Relaxed surfaces of Co2HAsO5 (Pnnm)

Miller indices refer to the conventional cell with roughly a = 8.3 Å, b = 8.6 Å, c = 6.0 Å. A slab's termination, or an adsorbate's site, needn't be the most stable one. Unless it was free, the lattice is the bulk crystal's, which may come from another functional.

A (101) slab (8 As, 16 Co, 8 H and 40 O atoms, net moment 2 μB), relaxed in r2SCAN+U:
72
Lattice="8.5455 0 0 -0.0001 10.3158 0 0 0 23.3801" pbc="T T F"
O 3.018 2.77 7.183
O 1.171 7.844 7.232
O 2.968 10.044 7.227
O 1.245 4.974 7.295
Co 3.958 1.216 8.027
H 5.119 3.411 8.057
As 2.044 3.756 8.112
Co 0.175 6.35 8.1
H 7.714 8.538 8.099
As 2.192 8.847 8.095
O 5.464 2.705 8.622
O 7.364 7.842 8.674
O 3.444 7.916 8.844
O 0.817 2.8 8.868
Co 7.422 2.983 8.852
Co 5.386 8.116 8.856
O 7.366 4.913 9.109
O 5.443 10.036 9.119
O 3.057 4.353 9.375
O 1.227 9.497 9.374
O 7.607 1.285 9.681
O 5.202 6.448 9.742
Co 1.068 1.102 9.932
O 3.129 1.338 9.87
O 1.141 6.497 9.927
Co 3.191 6.264 9.965
As 6.398 0.334 10.385
H 3.471 0.616 10.412
Co 4.238 2.951 10.423
As 6.424 5.492 10.411
H 0.809 5.803 10.511
Co 0.055 8.112 10.457
O 5.579 4.285 11.244
O 7.257 9.464 11.237
O 5.404 1.269 11.384
O 7.425 6.405 11.418
O 1.098 1.287 11.969
O 3.167 6.442 12.004
O 2.979 3.379 12.144
O 1.296 8.541 12.167
H 7.725 1.875 12.918
H 5.081 7.015 12.93
Co 8.481 9.878 12.944
As 2.118 2.18 12.975
Co 4.327 4.714 12.953
As 2.15 7.343 13.008
Co 5.345 1.397 13.43
O 7.394 1.171 13.49
O 5.417 6.32 13.51
Co 7.468 6.556 13.458
O 3.332 1.198 13.626
O 0.937 6.364 13.664
O 5.492 3.311 14.014
O 7.313 8.479 14.007
O 1.195 2.765 14.287
O 3.073 7.935 14.314
Co 1.132 4.693 14.544
O 7.733 4.875 14.542
Co 3.14 9.865 14.546
O 5.083 10.051 14.554
O 3.111 4.98 14.748
O 1.161 10.146 14.74
Co 8.324 1.303 15.321
As 6.487 3.929 15.282
H 3.459 4.271 15.309
Co 4.511 6.46 15.342
As 6.333 9.102 15.285
H 0.814 9.441 15.307
O 7.276 2.707 16.107
O 5.556 7.877 16.119
O 5.497 4.929 16.185
O 7.34 10.096 16.176

A (101) slab with OH added as an adsorbate (8 As, 16 Co, 9 H and 41 O atoms, net moment 3 μB), relaxed in r2SCAN+U with the first 24 atoms held:
74
Lattice="8.5455 0 0 -0.0001 10.3158 0 0 0 23.3801" pbc="T T F"
O 3.091 2.79 5.845
O 1.17 7.942 5.845
O 1.269 4.94 5.938
O 2.986 10.103 5.937
Co 3.985 1.239 6.749
H 5.058 3.371 6.705
Co 0.273 6.393 6.749
H 7.752 8.537 6.719
As 2.062 3.727 6.762
As 2.198 8.886 6.758
O 5.443 2.687 7.273
O 7.366 7.848 7.28
O 0.834 2.733 7.457
Co 7.401 3.001 7.549
O 3.43 7.893 7.451
Co 5.408 8.16 7.555
O 7.369 4.922 7.931
O 5.437 10.08 7.937
O 3.024 4.345 8.065
O 1.237 9.5 8.064
O 7.614 1.339 8.545
O 5.195 6.497 8.548
O 3.139 1.36 8.595
O 1.123 6.509 8.594
Co 3.185 6.265 8.623
Co 1.077 1.108 8.651
H 3.511 0.642 9.123
H 0.76 5.788 9.123
As 6.408 0.359 9.202
Co 4.214 2.971 9.152
As 6.405 5.52 9.194
Co 0.061 8.138 9.163
O 5.561 4.282 9.991
O 7.271 9.452 10.002
O 5.392 1.267 10.199
O 7.402 6.432 10.203
O 1.097 1.22 10.704
O 3.161 6.376 10.66
O 2.971 3.339 10.851
O 1.331 8.548 10.891
As 2.112 2.142 11.694
Co 4.319 4.673 11.667
As 2.157 7.285 11.665
Co 8.505 9.865 11.734
H 7.739 1.882 11.804
H 5.03 7.015 11.819
Co 5.31 1.369 12.243
Co 7.454 6.552 12.241
O 7.378 1.145 12.312
O 0.93 6.318 12.294
O 3.301 1.144 12.362
O 5.369 6.289 12.36
O 7.296 8.482 12.742
O 5.497 3.321 12.75
O 1.156 2.778 12.946
O 3.155 7.85 12.937
Co 1.152 4.698 13.347
O 7.701 4.929 13.401
O 3.161 4.977 13.445
Co 3.075 9.787 13.373
O 5.059 10.021 13.381
O 1.117 10.134 13.655
Co 4.343 6.444 14.049
As 6.294 9.018 14.047
As 6.408 3.996 14.051
H 3.523 4.35 14.091
Co 8.127 1.262 14.181
H 0.732 9.44 14.214
O 5.56 7.72 14.796
O 7.112 2.771 14.943
O 5.349 5.017 14.886
O 7.265 9.969 15.017
O 3.226 6.638 15.455
H 3.768 6.819 16.233

A (101) slab with OH added as an adsorbate (8 As, 16 Co, 9 H and 41 O atoms, net moment 1 μB), relaxed in r2SCAN+U with the first 24 atoms held:
74
Lattice="8.5455 0 0 -0.0001 10.3158 0 0 0 23.3801" pbc="T T F"
O 3.091 2.79 5.845
O 1.17 7.942 5.845
O 1.269 4.94 5.938
O 2.986 10.103 5.937
Co 3.985 1.239 6.749
H 5.058 3.371 6.705
Co 0.273 6.393 6.749
H 7.752 8.537 6.719
As 2.062 3.727 6.762
As 2.198 8.886 6.758
O 5.443 2.687 7.273
O 7.366 7.848 7.28
O 0.834 2.733 7.457
Co 7.401 3.001 7.549
O 3.43 7.893 7.451
Co 5.408 8.16 7.555
O 7.369 4.922 7.931
O 5.437 10.08 7.937
O 3.024 4.345 8.065
O 1.237 9.5 8.064
O 7.614 1.339 8.545
O 5.195 6.497 8.548
O 3.139 1.36 8.595
O 1.123 6.509 8.594
Co 1.081 1.104 8.637
Co 3.185 6.265 8.63
H 3.508 0.64 9.122
H 0.759 5.788 9.122
As 6.405 0.361 9.199
Co 4.222 2.975 9.152
As 6.407 5.523 9.202
Co 0.039 8.13 9.153
O 5.554 4.299 10.015
O 7.254 9.449 9.999
O 5.395 1.279 10.193
O 7.4 6.442 10.213
O 1.143 1.196 10.691
O 3.156 6.357 10.67
O 1.304 8.526 10.819
O 2.986 3.34 10.864
As 2.094 7.264 11.627
As 2.144 2.12 11.689
Co 4.307 4.64 11.733
Co 8.539 9.862 11.685
H 7.76 1.88 11.762
H 4.877 6.99 11.862
Co 5.357 1.357 12.238
O 0.875 6.284 12.24
O 7.419 1.139 12.278
Co 7.307 6.523 12.275
O 3.353 1.146 12.357
O 5.293 6.322 12.429
O 7.393 8.471 12.728
O 5.535 3.297 12.771
O 1.179 2.737 12.943
O 3.069 7.873 12.883
Co 1.139 4.673 13.298
Co 3.124 9.775 13.318
O 7.711 4.91 13.408
O 5.124 9.973 13.36
O 3.118 4.98 13.527
O 1.181 10.132 13.6
As 6.401 9.031 14.034
Co 8.264 1.258 14.119
As 6.461 3.928 14.097
Co 4.36 6.515 14.148
H 0.796 9.432 14.15
H 3.516 4.365 14.167
O 5.741 7.703 14.814
O 7.245 2.705 14.921
O 5.405 4.871 14.966
O 7.362 9.993 14.992
O 3.378 6.832 15.575
H 3.98 6.936 16.325

A (101) slab with OH added as an adsorbate (8 As, 16 Co, 9 H and 41 O atoms, net moment 1 μB), relaxed in r2SCAN+U with the first 24 atoms held:
74
Lattice="8.5455 0 0 -0.0001 10.3158 0 0 0 23.3801" pbc="T T F"
O 3.091 2.79 5.845
O 1.17 7.942 5.845
O 1.269 4.94 5.938
O 2.986 10.103 5.937
Co 3.985 1.239 6.749
H 5.058 3.371 6.705
Co 0.273 6.393 6.749
H 7.752 8.537 6.719
As 2.062 3.727 6.762
As 2.198 8.886 6.758
O 5.443 2.687 7.273
O 7.366 7.848 7.28
O 0.834 2.733 7.457
Co 7.401 3.001 7.549
O 3.43 7.893 7.451
Co 5.408 8.16 7.555
O 7.369 4.922 7.931
O 5.437 10.08 7.937
O 3.024 4.345 8.065
O 1.237 9.5 8.064
O 7.614 1.339 8.545
O 5.195 6.497 8.548
O 3.139 1.36 8.595
O 1.123 6.509 8.594
Co 1.08 1.105 8.637
Co 3.185 6.262 8.621
H 3.506 0.638 9.12
H 0.765 5.783 9.119
Co 0.04 8.129 9.147
As 6.407 0.36 9.2
Co 4.219 2.975 9.159
As 6.402 5.518 9.202
O 5.553 4.295 10.017
O 7.259 9.448 9.999
O 5.402 1.275 10.2
O 7.396 6.43 10.217
O 1.145 1.201 10.689
O 3.134 6.317 10.658
O 1.29 8.513 10.817
O 2.994 3.347 10.865
As 2.149 7.292 11.623
H 7.775 1.87 11.741
As 2.157 2.12 11.681
Co 4.318 4.692 11.733
Co 8.534 9.855 11.697
H 4.969 7.058 12.002
Co 5.367 1.359 12.246
O 3.366 1.143 12.34
O 7.431 1.148 12.28
O 0.948 6.349 12.345
Co 7.463 6.559 12.25
O 5.358 6.308 12.473
O 5.516 3.299 12.805
O 3.187 7.93 12.794
O 7.348 8.498 12.766
O 1.195 2.725 12.948
Co 1.171 4.662 13.303
O 7.73 4.896 13.347
Co 3.156 9.792 13.338
O 3.139 4.897 13.53
O 5.141 10.041 13.46
O 1.205 10.122 13.587
Co 8.31 1.279 14.11
As 6.504 3.929 14.07
H 3.497 4.186 14.08
As 6.42 9.077 14.105
H 0.815 9.438 14.153
Co 4.459 6.431 14.316
O 7.285 2.73 14.922
O 5.776 7.778 14.926
O 5.506 4.909 14.991
O 7.426 10.044 15.016
O 3.21 6.938 15.51
H 3.632 7.387 16.253

A (101) slab with OH added as an adsorbate (8 As, 16 Co, 9 H and 41 O atoms, net moment 1 μB), relaxed in r2SCAN+U with the first 24 atoms held:
74
Lattice="8.5455 0 0 -0.0001 10.3158 0 0 0 23.3801" pbc="T T F"
O 3.091 2.79 5.845
O 1.17 7.942 5.845
O 1.269 4.94 5.938
O 2.986 10.103 5.937
Co 3.985 1.239 6.749
H 5.058 3.371 6.705
Co 0.273 6.393 6.749
H 7.752 8.537 6.719
As 2.062 3.727 6.762
As 2.198 8.886 6.758
O 5.443 2.687 7.273
O 7.366 7.848 7.28
O 0.834 2.733 7.457
Co 7.401 3.001 7.549
O 3.43 7.893 7.451
Co 5.408 8.16 7.555
O 7.369 4.922 7.931
O 5.437 10.08 7.937
O 3.024 4.345 8.065
O 1.237 9.5 8.064
O 7.614 1.339 8.545
O 5.195 6.497 8.548
O 3.139 1.36 8.595
O 1.123 6.509 8.594
Co 1.085 1.104 8.636
Co 3.183 6.262 8.622
H 3.507 0.64 9.122
H 0.765 5.786 9.122
Co 0.033 8.126 9.147
As 6.401 0.365 9.2
Co 4.226 2.975 9.159
As 6.408 5.524 9.203
O 5.56 4.304 10.024
O 7.252 9.456 10.006
O 5.39 1.29 10.192
O 7.411 6.447 10.205
O 1.168 1.178 10.695
O 3.111 6.29 10.665
O 1.307 8.5 10.799
O 2.977 3.339 10.85
As 2.107 7.256 11.626
H 7.881 1.842 11.717
As 2.199 2.087 11.683
Co 4.268 4.679 11.718
Co 0.034 9.833 11.683
H 4.863 7.043 12.011
Co 5.512 1.332 12.247
O 3.426 1.123 12.31
O 7.499 1.145 12.267
O 0.888 6.324 12.317
Co 7.304 6.533 12.256
O 5.297 6.302 12.46
O 7.405 8.478 12.742
O 5.445 3.282 12.787
O 3.146 7.891 12.806
O 1.237 2.691 12.959
Co 1.145 4.639 13.252
O 7.704 4.84 13.285
Co 3.182 9.772 13.289
O 5.165 9.996 13.411
O 3.11 4.9 13.541
O 1.236 10.111 13.583
As 6.472 3.898 14.033
Co 8.36 1.267 14.109
H 3.453 4.168 14.073
As 6.452 9.05 14.072
H 0.859 9.412 14.138
Co 4.429 6.412 14.326
O 7.243 2.684 14.872
O 5.806 7.74 14.877
O 5.504 4.896 14.968
O 7.44 10.029 14.99
O 3.231 6.948 15.553
H 3.67 7.412 16.277

A (101) slab (8 As, 16 Co, 8 H and 40 O atoms), relaxed in r2SCAN+U with the first 24 atoms held:
72
Lattice="8.5455 0 0 -0.0001 10.3158 0 0 0 23.3801" pbc="T T F"
O 3.091 2.79 5.845
O 1.17 7.942 5.845
O 1.269 4.94 5.938
O 2.986 10.103 5.937
Co 3.985 1.239 6.749
H 5.058 3.371 6.705
Co 0.273 6.393 6.749
H 7.752 8.537 6.719
As 2.062 3.727 6.762
As 2.198 8.886 6.758
O 5.443 2.687 7.273
O 7.366 7.848 7.28
O 0.834 2.733 7.457
Co 7.401 3.001 7.549
O 3.43 7.893 7.451
Co 5.408 8.16 7.555
O 7.369 4.922 7.931
O 5.437 10.08 7.937
O 3.024 4.345 8.065
O 1.237 9.5 8.064
O 7.614 1.339 8.545
O 5.195 6.497 8.548
O 3.139 1.36 8.595
O 1.123 6.509 8.594
Co 1.081 1.105 8.637
Co 3.181 6.266 8.634
H 3.509 0.644 9.125
H 0.755 5.794 9.127
As 6.401 0.366 9.2
Co 4.223 2.977 9.153
As 6.41 5.523 9.199
Co 0.041 8.13 9.154
O 5.565 4.294 10.009
O 7.247 9.454 10.01
O 5.386 1.296 10.183
O 7.427 6.45 10.182
O 1.135 1.205 10.685
O 3.129 6.362 10.685
O 2.96 3.361 10.853
O 1.306 8.518 10.851
H 7.885 1.833 11.719
As 2.173 2.103 11.675
Co 4.271 4.668 11.704
H 4.927 6.994 11.722
As 2.094 7.262 11.674
Co 8.542 9.824 11.705
Co 5.497 1.364 12.233
Co 7.314 6.521 12.232
O 3.401 1.127 12.278
O 7.482 1.148 12.268
O 0.865 6.287 12.28
O 5.33 6.305 12.267
O 5.434 3.297 12.792
O 7.376 8.455 12.79
O 1.218 2.695 12.958
O 3.051 7.855 12.956
Co 1.11 4.629 13.265
O 7.676 4.863 13.344
Co 3.158 9.787 13.266
O 5.136 10.023 13.347
O 3.061 4.966 13.591
O 1.208 10.123 13.59
Co 8.314 1.26 14.122
As 6.436 3.906 14.074
H 3.436 4.262 14.14
Co 4.502 6.416 14.123
As 6.377 9.064 14.074
H 0.831 9.42 14.139
O 7.219 2.678 14.887
O 5.595 7.836 14.887
O 5.442 4.871 15.001
O 7.373 10.029 14.999

A (101) slab with O added as an adsorbate (8 As, 16 Co, 8 H and 41 O atoms), relaxed in r2SCAN+U with the first 24 atoms held:
73
Lattice="8.5455 0 0 -0.0001 10.3158 0 0 0 23.3801" pbc="T T F"
O 3.091 2.79 5.845
O 1.17 7.942 5.845
O 1.269 4.94 5.938
O 2.986 10.103 5.937
Co 3.985 1.239 6.749
H 5.058 3.371 6.705
Co 0.273 6.393 6.749
H 7.752 8.537 6.719
As 2.062 3.727 6.762
As 2.198 8.886 6.758
O 5.443 2.687 7.273
O 7.366 7.848 7.28
O 0.834 2.733 7.457
Co 7.401 3.001 7.549
O 3.43 7.893 7.451
Co 5.408 8.16 7.555
O 7.369 4.922 7.931
O 5.437 10.08 7.937
O 3.024 4.345 8.065
O 1.237 9.5 8.064
O 7.614 1.339 8.545
O 5.195 6.497 8.548
O 3.139 1.36 8.595
O 1.123 6.509 8.594
Co 1.084 1.107 8.648
Co 3.185 6.26 8.609
H 3.505 0.636 9.118
H 0.763 5.784 9.119
Co 0.017 8.13 9.138
As 6.406 0.362 9.205
Co 4.224 2.974 9.163
As 6.404 5.522 9.199
O 5.56 4.298 10.017
O 7.253 9.465 10.035
O 5.401 1.294 10.193
O 7.397 6.454 10.195
O 3.118 6.314 10.634
O 1.179 1.201 10.71
O 1.244 8.513 10.79
O 3.047 3.308 10.914
As 2.11 7.289 11.579
H 7.834 1.869 11.707
As 2.215 2.071 11.726
Co 4.32 4.722 11.726
Co 0.057 9.888 11.731
H 4.986 7.09 11.837
Co 5.389 1.443 12.223
Co 7.446 6.596 12.238
O 7.474 1.182 12.282
O 0.906 6.321 12.262
O 3.396 1.072 12.388
O 5.381 6.377 12.354
O 5.494 3.359 12.825
O 3.114 7.905 12.77
O 1.244 2.716 12.979
O 7.406 8.491 12.961
Co 1.119 4.663 13.261
O 7.703 4.955 13.378
Co 3.307 9.704 13.549
O 5.277 10.173 13.47
O 3.057 4.958 13.569
O 1.274 10.133 13.566
Co 8.43 1.413 14.088
As 6.467 3.998 14.109
H 3.436 4.258 14.121
Co 4.38 6.462 14.137
As 6.531 9.3 14.19
H 0.84 9.5 14.155
O 7.282 2.78 14.908
O 5.463 4.978 15.009
O 4.236 8.181 15.02
O 7.586 10.197 15.095
O 5.687 8.211 15.299

A (101) slab with O added as an adsorbate (8 As, 16 Co, 8 H and 41 O atoms, net moment 4 μB), relaxed in r2SCAN+U with the first 24 atoms held:
73
Lattice="8.5455 0 0 -0.0001 10.3158 0 0 0 23.3801" pbc="T T F"
O 3.091 2.79 5.845
O 1.17 7.942 5.845
O 1.269 4.94 5.938
O 2.986 10.103 5.937
Co 3.985 1.239 6.749
H 5.058 3.371 6.705
Co 0.273 6.393 6.749
H 7.752 8.537 6.719
As 2.062 3.727 6.762
As 2.198 8.886 6.758
O 5.443 2.687 7.273
O 7.366 7.848 7.28
O 0.834 2.733 7.457
Co 7.401 3.001 7.549
O 3.43 7.893 7.451
Co 5.408 8.16 7.555
O 7.369 4.922 7.931
O 5.437 10.08 7.937
O 3.024 4.345 8.065
O 1.237 9.5 8.064
O 7.614 1.339 8.545
O 5.195 6.497 8.548
O 3.139 1.36 8.595
O 1.123 6.509 8.594
Co 1.077 1.103 8.628
Co 3.184 6.268 8.646
H 3.506 0.638 9.121
H 0.755 5.79 9.123
As 6.406 0.363 9.197
Co 4.207 2.983 9.159
As 6.402 5.515 9.2
Co 0.047 8.125 9.154
O 5.541 4.293 10
O 7.252 9.444 9.996
O 5.41 1.275 10.207
O 7.415 6.422 10.2
O 1.105 1.205 10.666
O 3.15 6.373 10.701
O 2.948 3.379 10.871
O 1.282 8.5 10.86
As 2.106 2.134 11.658
Co 4.295 4.702 11.727
As 2.132 7.289 11.692
Co 8.485 9.836 11.682
H 5.05 7.04 11.799
H 7.785 1.866 11.894
Co 5.346 1.392 12.241
Co 7.475 6.515 12.25
O 3.324 1.163 12.308
O 5.411 6.305 12.309
O 7.434 1.116 12.394
O 0.937 6.297 12.356
O 5.499 3.324 12.736
O 7.31 8.473 12.76
O 1.111 2.714 12.915
O 3.085 7.919 12.949
Co 3.104 9.838 13.322
Co 1.164 4.634 13.382
O 7.724 4.861 13.41
O 5.094 10.07 13.378
O 1.097 10.131 13.504
O 3.122 4.976 13.642
Co 8.416 1.256 14.122
As 6.48 3.856 14.061
As 6.372 9.134 14.05
H 0.744 9.467 14.118
H 3.51 4.287 14.204
Co 4.643 6.411 14.177
O 7.176 2.546 14.818
O 5.661 7.913 14.937
O 7.406 10.147 14.918
O 5.495 4.805 15.017
O 0.94 1.489 15.474

A (101) slab with O added as an adsorbate (8 As, 16 Co, 8 H and 41 O atoms, net moment 2 μB), relaxed in r2SCAN+U with the first 24 atoms held:
73
Lattice="8.5455 0 0 -0.0001 10.3158 0 0 0 23.3801" pbc="T T F"
O 3.091 2.79 5.845
O 1.17 7.942 5.845
O 1.269 4.94 5.938
O 2.986 10.103 5.937
Co 3.985 1.239 6.749
H 5.058 3.371 6.705
Co 0.273 6.393 6.749
H 7.752 8.537 6.719
As 2.062 3.727 6.762
As 2.198 8.886 6.758
O 5.443 2.687 7.273
O 7.366 7.848 7.28
O 0.834 2.733 7.457
Co 7.401 3.001 7.549
O 3.43 7.893 7.451
Co 5.408 8.16 7.555
O 7.369 4.922 7.931
O 5.437 10.08 7.937
O 3.024 4.345 8.065
O 1.237 9.5 8.064
O 7.614 1.339 8.545
O 5.195 6.497 8.548
O 3.139 1.36 8.595
O 1.123 6.509 8.594
Co 1.077 1.104 8.635
Co 3.179 6.264 8.629
H 3.5 0.638 9.123
Co 4.228 2.974 9.145
H 0.758 5.786 9.119
As 6.403 0.366 9.205
As 6.406 5.519 9.197
Co 0.041 8.132 9.157
O 5.563 4.289 10
O 7.258 9.467 10.031
O 5.4 1.283 10.211
O 7.413 6.44 10.193
O 1.162 1.147 10.672
O 3.115 6.348 10.684
O 2.986 3.357 10.806
O 1.276 8.504 10.855
As 2.169 2.118 11.628
Co 4.281 4.686 11.687
H 5.022 7.018 11.738
As 2.115 7.281 11.674
Co 8.535 9.859 11.733
H 7.983 1.905 12.141
Co 7.444 6.526 12.232
O 3.385 1.181 12.318
Co 5.523 1.377 12.253
O 5.383 6.301 12.273
O 0.902 6.325 12.358
O 7.518 1.136 12.508
O 1.134 2.76 12.802
O 5.446 3.313 12.763
O 7.304 8.46 12.827
O 3.094 7.894 12.923
Co 1.112 4.628 13.3
Co 3.124 9.83 13.284
O 7.666 4.872 13.4
O 5.101 10.071 13.391
O 1.158 10.033 13.55
O 3.066 4.954 13.574
As 6.404 3.911 14.076
H 3.444 4.259 14.135
Co 4.494 6.403 14.101
As 6.293 9.05 14.087
H 0.831 9.279 14.062
Co 8.284 1.158 14.456
O 7.152 2.667 14.905
O 5.501 7.855 14.922
O 5.402 4.862 15.003
O 7.302 9.978 15.072
O 1.048 1.506 15.559

A (101) slab with O added as an adsorbate (8 As, 16 Co, 8 H and 41 O atoms), relaxed in r2SCAN+U with the first 24 atoms held:
73
Lattice="8.5455 0 0 -0.0001 10.3158 0 0 0 23.3801" pbc="T T F"
O 3.091 2.79 5.845
O 1.17 7.942 5.845
O 1.269 4.94 5.938
O 2.986 10.103 5.937
Co 3.985 1.239 6.749
H 5.058 3.371 6.705
Co 0.273 6.393 6.749
H 7.752 8.537 6.719
As 2.062 3.727 6.762
As 2.198 8.886 6.758
O 5.443 2.687 7.273
O 7.366 7.848 7.28
O 0.834 2.733 7.457
Co 7.401 3.001 7.549
O 3.43 7.893 7.451
Co 5.408 8.16 7.555
O 7.369 4.922 7.931
O 5.437 10.08 7.937
O 3.024 4.345 8.065
O 1.237 9.5 8.064
O 7.614 1.339 8.545
O 5.195 6.497 8.548
O 3.139 1.36 8.595
O 1.123 6.509 8.594
Co 1.074 1.102 8.631
Co 3.183 6.267 8.637
H 3.503 0.635 9.118
H 0.756 5.79 9.123
As 6.408 0.361 9.202
Co 4.213 2.981 9.15
As 6.403 5.516 9.198
Co 0.047 8.128 9.156
O 5.547 4.287 9.993
O 7.26 9.451 10.009
O 5.422 1.267 10.229
O 7.414 6.426 10.196
O 1.096 1.202 10.668
O 3.127 6.369 10.685
O 2.96 3.365 10.838
O 1.277 8.516 10.858
As 2.114 2.134 11.64
Co 4.285 4.696 11.698
As 2.118 7.291 11.678
Co 8.47 9.822 11.725
H 5.034 7.031 11.764
H 7.824 1.875 11.979
Co 7.446 6.528 12.243
O 3.318 1.166 12.317
Co 5.35 1.382 12.268
O 0.91 6.316 12.339
O 5.386 6.295 12.279
O 7.47 1.139 12.498
O 5.486 3.323 12.732
O 7.262 8.461 12.77
O 1.117 2.757 12.866
O 3.083 7.899 12.937
Co 1.131 4.655 13.34
Co 3.098 9.822 13.317
O 7.693 4.881 13.417
O 5.082 10.073 13.405
O 1.107 10.091 13.511
O 3.084 4.967 13.595
As 6.435 3.891 14.063
Co 4.55 6.414 14.127
As 6.332 9.094 14.092
H 0.713 9.447 14.121
Co 8.437 1.313 14.225
H 3.472 4.283 14.162
O 7.114 2.591 14.857
O 5.553 7.873 14.92
O 5.425 4.83 14.998
O 7.378 10.029 14.985
O 0.86 1.559 15.466

A (101) slab with O2H added as an adsorbate (8 As, 16 Co, 9 H and 42 O atoms, net moment 1 μB), relaxed in r2SCAN+U with the first 24 atoms held:
75
Lattice="8.5455 0 0 -0.0001 10.3158 0 0 0 23.3801" pbc="T T F"
O 3.091 2.79 5.845
O 1.17 7.942 5.845
O 1.269 4.94 5.938
O 2.986 10.103 5.937
Co 3.985 1.239 6.749
H 5.058 3.371 6.705
Co 0.273 6.393 6.749
H 7.752 8.537 6.719
As 2.062 3.727 6.762
As 2.198 8.886 6.758
O 5.443 2.687 7.273
O 7.366 7.848 7.28
O 0.834 2.733 7.457
Co 7.401 3.001 7.549
O 3.43 7.893 7.451
Co 5.408 8.16 7.555
O 7.369 4.922 7.931
O 5.437 10.08 7.937
O 3.024 4.345 8.065
O 1.237 9.5 8.064
O 7.614 1.339 8.545
O 5.195 6.497 8.548
O 3.139 1.36 8.595
O 1.123 6.509 8.594
Co 1.077 1.105 8.637
Co 3.183 6.266 8.63
H 3.507 0.639 9.121
H 0.756 5.791 9.123
As 6.406 0.362 9.201
Co 4.218 2.978 9.153
As 6.405 5.518 9.198
Co 0.047 8.133 9.155
O 5.554 4.29 10.003
O 7.256 9.452 10.009
O 5.406 1.281 10.203
O 7.416 6.432 10.192
O 1.11 1.223 10.678
O 3.135 6.373 10.674
O 2.971 3.373 10.857
O 1.286 8.527 10.86
As 2.132 2.137 11.661
Co 4.297 4.701 11.704
H 5.038 7.03 11.735
As 2.127 7.296 11.666
Co 8.487 9.844 11.733
H 7.792 1.866 11.836
Co 5.361 1.393 12.248
Co 7.451 6.559 12.234
O 3.343 1.163 12.313
O 0.913 6.32 12.317
O 5.391 6.31 12.272
O 7.426 1.148 12.367
O 5.489 3.332 12.804
O 7.293 8.473 12.803
O 1.163 2.743 12.922
O 3.097 7.884 12.934
Co 1.13 4.658 13.304
Co 3.139 9.81 13.314
O 7.69 4.926 13.431
O 5.106 10.084 13.408
O 1.182 10.079 13.54
O 3.08 4.983 13.577
As 6.423 3.972 14.102
Co 4.512 6.466 14.103
As 6.343 9.103 14.111
H 0.792 9.412 14.125
Co 8.389 1.296 14.186
H 3.466 4.304 14.151
O 7.174 2.729 14.94
O 5.54 7.888 14.925
O 5.41 4.916 15.024
O 7.37 10.036 15.023
O 0.911 1.576 15.868
H 8.095 2.747 16.263
O 0.412 2.473 16.718

A (101) slab with O2H added as an adsorbate (8 As, 16 Co, 9 H and 42 O atoms, net moment 1 μB), relaxed in r2SCAN+U with the first 24 atoms held:
75
Lattice="8.5455 0 0 -0.0001 10.3158 0 0 0 23.3801" pbc="T T F"
O 3.091 2.79 5.845
O 1.17 7.942 5.845
O 1.269 4.94 5.938
O 2.986 10.103 5.937
Co 3.985 1.239 6.749
H 5.058 3.371 6.705
Co 0.273 6.393 6.749
H 7.752 8.537 6.719
As 2.062 3.727 6.762
As 2.198 8.886 6.758
O 5.443 2.687 7.273
O 7.366 7.848 7.28
O 0.834 2.733 7.457
Co 7.401 3.001 7.549
O 3.43 7.893 7.451
Co 5.408 8.16 7.555
O 7.369 4.922 7.931
O 5.437 10.08 7.937
O 3.024 4.345 8.065
O 1.237 9.5 8.064
O 7.614 1.339 8.545
O 5.195 6.497 8.548
O 3.139 1.36 8.595
O 1.123 6.509 8.594
Co 1.08 1.105 8.634
Co 3.185 6.265 8.63
H 3.508 0.64 9.121
H 0.757 5.788 9.121
As 6.406 0.361 9.2
Co 4.218 2.978 9.156
As 6.404 5.52 9.199
Co 0.044 8.131 9.153
O 5.557 4.291 10.008
O 7.258 9.45 10.005
O 5.398 1.276 10.198
O 7.404 6.439 10.199
O 1.14 1.205 10.68
O 3.163 6.383 10.671
O 2.988 3.359 10.869
O 1.291 8.524 10.853
H 7.771 1.872 11.739
As 2.147 2.127 11.675
Co 4.333 4.678 11.733
As 2.127 7.282 11.651
Co 8.523 9.859 11.704
H 5.006 7.015 11.804
Co 5.365 1.384 12.245
Co 7.447 6.55 12.247
O 7.424 1.148 12.275
O 3.36 1.15 12.33
O 0.917 6.291 12.278
O 5.382 6.318 12.356
O 5.523 3.308 12.804
O 7.35 8.486 12.805
O 1.171 2.714 12.938
O 3.077 7.881 12.929
Co 1.121 4.642 13.309
Co 3.14 9.796 13.308
O 7.7 4.93 13.417
O 5.13 10.048 13.433
O 3.076 4.91 13.544
O 1.196 10.139 13.582
Co 8.306 1.307 14.106
As 6.465 3.943 14.115
H 3.471 4.243 14.125
As 6.41 9.11 14.109
Co 4.404 6.442 14.161
H 0.802 9.461 14.151
O 7.27 2.729 14.929
O 5.704 7.844 14.943
O 5.425 4.874 15.017
O 7.412 10.074 15.024
O 3.384 6.83 15.917
H 4.98 7.649 16.301
O 4.198 7.282 16.853
